Relaxed surfaces of CsCu2S2 (I4/mmm)

Miller indices refer to the conventional cell with roughly a = 3.9 Å, c = 14.0 Å. A slab's termination, or an adsorbate's site, needn't be the most stable one. Unless it was free, the lattice is the bulk crystal's, which may come from another functional.

A (103) slab (3 Cs, 6 Cu and 6 S atoms), relaxed in r2SCAN:
15
Lattice="3.8971 0 0 -1.9486 9.201 0 0 0 23.9038" pbc="T T F"
Cu 1.949 2.819 8.742
Cs 1.949 6.838 8.822
S 1.949 0.548 8.921
S 0 3.851 8.908
Cu 0 1.527 9.676
Cu 1.949 0.281 11.244
S 0 7.225 11.812
Cs 1.949 4.249 11.952
S 0 1.273 12.092
Cu 1.949 8.218 12.66
Cu 0 6.972 14.228
S 0 4.647 14.996
S 1.949 7.95 14.983
Cs 1.949 1.661 15.082
Cu 1.949 5.68 15.162

A (103) slab with H added as an adsorbate (6 Cs, 12 Cu, 1 H and 12 S atoms), relaxed in r2SCAN with the first 18 atoms held:
31
Lattice="7.7942 0 0 -1.9486 9.201 0 0 0 23.9038" pbc="T T F"
Cu 1.949 2.819 7.492
Cu 5.846 2.819 7.492
Cs 1.949 6.838 7.572
Cs 5.846 6.838 7.572
S 1.949 0.548 7.671
S 5.846 0.548 7.671
S 0 3.851 7.658
S 3.897 3.851 7.658
Cu 0 1.527 8.426
Cu 3.897 1.527 8.426
Cu 1.949 0.281 9.994
Cu 5.846 0.281 9.994
S 0 7.225 10.562
S 3.897 7.225 10.562
Cs 1.949 4.249 10.702
Cs 5.846 4.249 10.702
S 0 1.273 10.842
S 3.897 1.273 10.842
Cu 1.983 8.201 11.427
Cu 5.811 8.197 11.43
Cu 3.898 6.919 12.916
Cu -0.002 7.436 12.851
S 3.902 4.588 13.715
Cs 5.822 1.546 13.778
Cs 1.99 1.631 13.822
S 1.96 7.914 13.818
S 5.834 7.928 13.818
Cu 1.962 5.68 13.99
Cu 5.834 5.694 13.988
S -0.005 4.549 14.273
H -0.007 4.581 15.619

A (103) slab with H added as an adsorbate (6 Cs, 12 Cu, 1 H and 12 S atoms), relaxed in r2SCAN with the first 18 atoms held:
31
Lattice="7.7942 0 0 -1.9486 9.201 0 0 0 23.9038" pbc="T T F"
Cu 1.949 2.819 7.492
Cu 5.846 2.819 7.492
Cs 1.949 6.838 7.572
Cs 5.846 6.838 7.572
S 1.949 0.548 7.671
S 5.846 0.548 7.671
S 0 3.851 7.658
S 3.897 3.851 7.658
Cu 0 1.527 8.426
Cu 3.897 1.527 8.426
Cu 1.949 0.281 9.994
Cu 5.846 0.281 9.994
S 0 7.225 10.562
S 3.897 7.225 10.562
Cs 1.949 4.249 10.702
Cs 5.846 4.249 10.702
S 0 1.273 10.842
S 3.897 1.273 10.842
Cu 5.85 8.198 11.469
Cu 1.929 8.291 11.511
Cu 0.21 6.687 12.707
Cu 3.615 6.699 12.711
Cs 1.944 1.805 13.783
S -0.074 4.683 13.803
S 3.883 4.681 13.793
S 1.935 7.94 13.798
Cs 5.809 1.7 13.857
Cu 5.788 5.819 13.933
S 5.862 8.076 13.959
Cu 1.903 5.647 14.125
H -0.614 8.174 14.294

A (103) slab with CH3 added as an adsorbate (1 C, 6 Cs, 12 Cu, 3 H and 12 S atoms), relaxed in r2SCAN with the first 18 atoms held:
34
Lattice="7.7942 0 0 -1.9486 9.201 0 0 0 23.9038" pbc="T T F"
Cu 1.949 2.819 7.492
Cu 5.846 2.819 7.492
Cs 1.949 6.838 7.572
Cs 5.846 6.838 7.572
S 1.949 0.548 7.671
S 5.846 0.548 7.671
S 0 3.851 7.658
S 3.897 3.851 7.658
Cu 0 1.527 8.426
Cu 3.897 1.527 8.426
Cu 1.949 0.281 9.994
Cu 5.846 0.281 9.994
S 0 7.225 10.562
S 3.897 7.225 10.562
Cs 1.949 4.249 10.702
Cs 5.846 4.249 10.702
S 0 1.273 10.842
S 3.897 1.273 10.842
Cu 1.976 8.199 11.426
Cu 5.817 8.195 11.429
Cu 3.896 6.939 12.928
Cu -0.002 7.376 12.87
S 3.898 4.581 13.715
Cs 1.978 1.631 13.798
Cs 5.824 1.56 13.769
S 1.958 7.92 13.821
S 5.833 7.929 13.819
Cu 1.949 5.675 13.917
Cu 5.841 5.685 13.915
S -0.006 4.576 14.326
C -0.008 4.871 16.136
H -0.006 5.942 16.328
H -0.901 4.426 16.571
H 0.882 4.423 16.575

A (103) slab (6 Cs, 12 Cu and 12 S atoms), relaxed in r2SCAN with the first 18 atoms held:
30
Lattice="7.7942 0 0 -1.9486 9.201 0 0 0 23.9038" pbc="T T F"
Cu 1.949 2.819 7.492
Cu 5.846 2.819 7.492
Cs 1.949 6.838 7.572
Cs 5.846 6.838 7.572
S 1.949 0.548 7.671
S 5.846 0.548 7.671
S 0 3.851 7.658
S 3.897 3.851 7.658
Cu 0 1.527 8.426
Cu 3.897 1.527 8.426
Cu 1.949 0.281 9.994
Cu 5.846 0.281 9.994
S 0 7.225 10.562
S 3.897 7.225 10.562
Cs 1.949 4.249 10.702
Cs 5.846 4.249 10.702
S 0 1.273 10.842
S 3.897 1.273 10.842
Cu 1.949 8.215 11.412
Cu 5.845 8.214 11.412
Cu 0 6.976 12.981
Cu 3.897 6.974 12.98
S 0 4.648 13.75
S 3.897 4.651 13.75
S 1.949 7.957 13.736
S 5.845 7.957 13.736
Cs 1.949 1.666 13.831
Cs 5.845 1.666 13.828
Cu 1.947 5.687 13.919
Cu 5.847 5.687 13.919
